Relaxed structures: I4/mmm ZrH2(112) on Pnna GeAsSe(001)

3 cells of ZrH2(112) on 1 of GeAsSe(001), with [1-10] along [100]; the film is strained by +2.6% and +2.0% in the plane and −2.4% along its normal. The learned potential PET-MAD placed the film on the substrate, for up to three pairs of terminations. DFT then relaxed up to 6 Å on each side of the interface, with the rest of the substrate held and the rest of the film rigid, and the same atoms of each slab alone.

The interface (16 As, 16 Ge, 42 H, 16 Se and 21 Zr atoms), relaxed in r2SCAN+rVV10:
111
Lattice="5.0911 0 0 0 10.1889 0 0 0 48" pbc="T T F"
Se 4.739 1.583 7.366
Se 2.9 8.609 7.364
As 2.148 4.232 7.642
As 0.402 5.965 7.641
Ge 3.823 0 8.848
Ge 1.03 2.556 9.04
Ge 1.521 7.64 9.042
Ge 3.821 5.096 9.245
As 2.145 0.879 10.441
As 0.406 9.315 10.446
Se 4.718 3.491 10.72
Se 2.925 6.698 10.72
Se 2.181 3.502 13.343
Se 0.365 6.687 13.343
As 4.691 0.873 13.578
As 2.945 9.316 13.578
Ge 1.273 5.094 14.829
Ge 3.595 2.547 15.005
Ge 4.041 7.642 15.005
Ge 1.273 0 15.18
As 4.691 4.222 16.431
As 2.945 5.967 16.431
Se 2.181 1.592 16.666
Se 0.365 8.597 16.666
Se 4.726 1.592 19.265
Se 2.91 8.597 19.265
As 2.146 4.222 19.5
As 0.4 5.967 19.5
Ge 3.818 0 20.751
Ge 1.05 2.547 20.926
Ge 1.496 7.642 20.926
Ge 3.818 5.094 21.102
As 2.146 0.873 22.353
As 0.4 9.316 22.353
Se 4.726 3.502 22.588
Se 2.91 6.687 22.588
Se 0.206 6.448 25.184
Se 2.049 3.431 25.27
As 2.959 9.243 25.296
As 4.631 0.86 25.361
Ge 1.157 5.019 26.773
Ge 1.103 9.754 26.827
Ge 3.415 2.363 26.877
Ge 4.335 7.87 26.88
As 2.893 6.04 28.231
As 4.412 4.129 28.327
Se 1.764 1.383 28.387
Se 4.41 9.204 29.705
H 4.175 2.447 30.783
H 1.776 2.534 30.834
Zr 3.056 4.163 30.82
H 4.225 5.847 30.83
H 1.766 9.217 30.85
Zr 2.896 0.82 30.88
H 1.74 5.795 30.875
Zr 2.921 7.46 30.968
Zr 0.359 9.253 32.295
H 1.616 0.758 32.432
H 4.294 0.804 32.403
Zr 0.436 2.467 32.377
H 1.689 4.142 32.416
H 4.287 4.142 32.407
Zr 0.429 5.806 32.407
H 4.343 7.455 32.397
H 3.252 9.097 32.365
H 1.576 7.535 32.452
H 1.727 2.494 34.046
H 1.701 9.296 34.034
Zr 2.971 0.794 34.098
H 4.235 2.491 34.052
Zr 2.981 4.187 34.09
H 1.744 5.895 34.058
H 4.224 5.894 34.068
Zr 2.978 7.602 34.074
H 4.283 9.3 34.077
H 1.684 0.856 35.678
H 4.283 0.857 35.677
Zr 0.438 2.554 35.678
H 1.684 4.252 35.678
H 4.283 4.253 35.677
Zr 0.438 5.951 35.678
H 1.684 7.649 35.678
H 4.283 7.649 35.677
Zr 0.438 9.347 35.678
Zr 2.986 0.939 37.268
H 1.706 2.633 37.301
H 4.265 2.633 37.304
Zr 2.986 4.335 37.268
H 1.706 6.029 37.301
H 4.265 6.029 37.304
Zr 2.986 7.731 37.268
H 1.706 9.426 37.301
H 4.265 9.425 37.304
H 1.622 0.989 38.865
H 4.362 0.989 38.861
H 1.622 4.386 38.865
H 4.362 4.385 38.861
H 1.622 7.782 38.865
H 4.362 7.781 38.861
Zr 0.445 2.687 39.011
Zr 0.445 6.084 39.011
Zr 0.445 9.48 39.011
Zr 2.993 1.01 40.234
Zr 2.993 4.406 40.234
Zr 2.993 7.802 40.234
H 1.819 2.71 40.651
H 4.169 2.708 40.656
H 1.819 6.107 40.651
H 4.169 6.104 40.656
H 1.819 9.503 40.651
H 4.169 9.5 40.656

The strained slab of I4/mmm ZrH2(112) alone (42 H and 21 Zr atoms), relaxed in r2SCAN+rVV10:
63
Lattice="5.0911 0 0 0 10.1889 0 0 0 23.04" pbc="T T F"
H 1.741 2.374 6.59
H 4.105 2.374 6.589
H 1.741 5.771 6.59
H 4.105 5.771 6.589
H 1.741 9.167 6.59
H 4.105 9.167 6.589
Zr 2.923 0.67 6.915
Zr 2.923 4.066 6.915
Zr 2.923 7.463 6.915
Zr 0.377 2.402 8.173
Zr 0.377 5.798 8.173
Zr 0.377 9.195 8.173
H 1.557 0.703 8.323
H 4.289 0.703 8.323
H 1.557 4.1 8.323
H 4.289 4.099 8.323
H 1.557 7.496 8.323
H 4.289 7.496 8.323
Zr 2.923 0.747 9.922
H 1.644 2.444 9.893
H 4.202 2.444 9.893
Zr 2.923 4.143 9.922
H 1.644 5.84 9.893
H 4.202 5.84 9.893
Zr 2.923 7.54 9.922
H 1.644 9.236 9.893
H 4.202 9.236 9.893
H 1.624 0.791 11.525
H 4.222 0.791 11.524
Zr 0.378 2.489 11.524
H 1.624 4.187 11.525
H 4.222 4.188 11.524
Zr 0.378 5.886 11.524
H 1.624 7.583 11.525
H 4.222 7.584 11.524
Zr 0.378 9.282 11.524
Zr 2.925 0.874 13.114
H 1.646 2.568 13.148
Zr 2.925 4.27 13.114
H 1.646 5.964 13.148
Zr 2.925 7.666 13.114
H 1.646 9.36 13.148
H 4.205 2.567 13.15
H 4.205 5.964 13.15
H 4.205 9.36 13.15
H 1.562 0.924 14.711
H 4.301 0.924 14.707
H 1.562 4.32 14.711
H 4.301 4.32 14.707
H 1.562 7.717 14.711
H 4.301 7.716 14.707
Zr 0.385 2.622 14.858
Zr 0.385 6.018 14.858
Zr 0.385 9.415 14.858
Zr 2.933 0.945 16.081
Zr 2.933 4.341 16.081
Zr 2.933 7.737 16.081
H 1.758 2.645 16.498
H 4.109 2.642 16.503
H 1.758 6.042 16.498
H 4.109 6.039 16.503
H 1.758 9.438 16.498
H 4.109 9.435 16.503
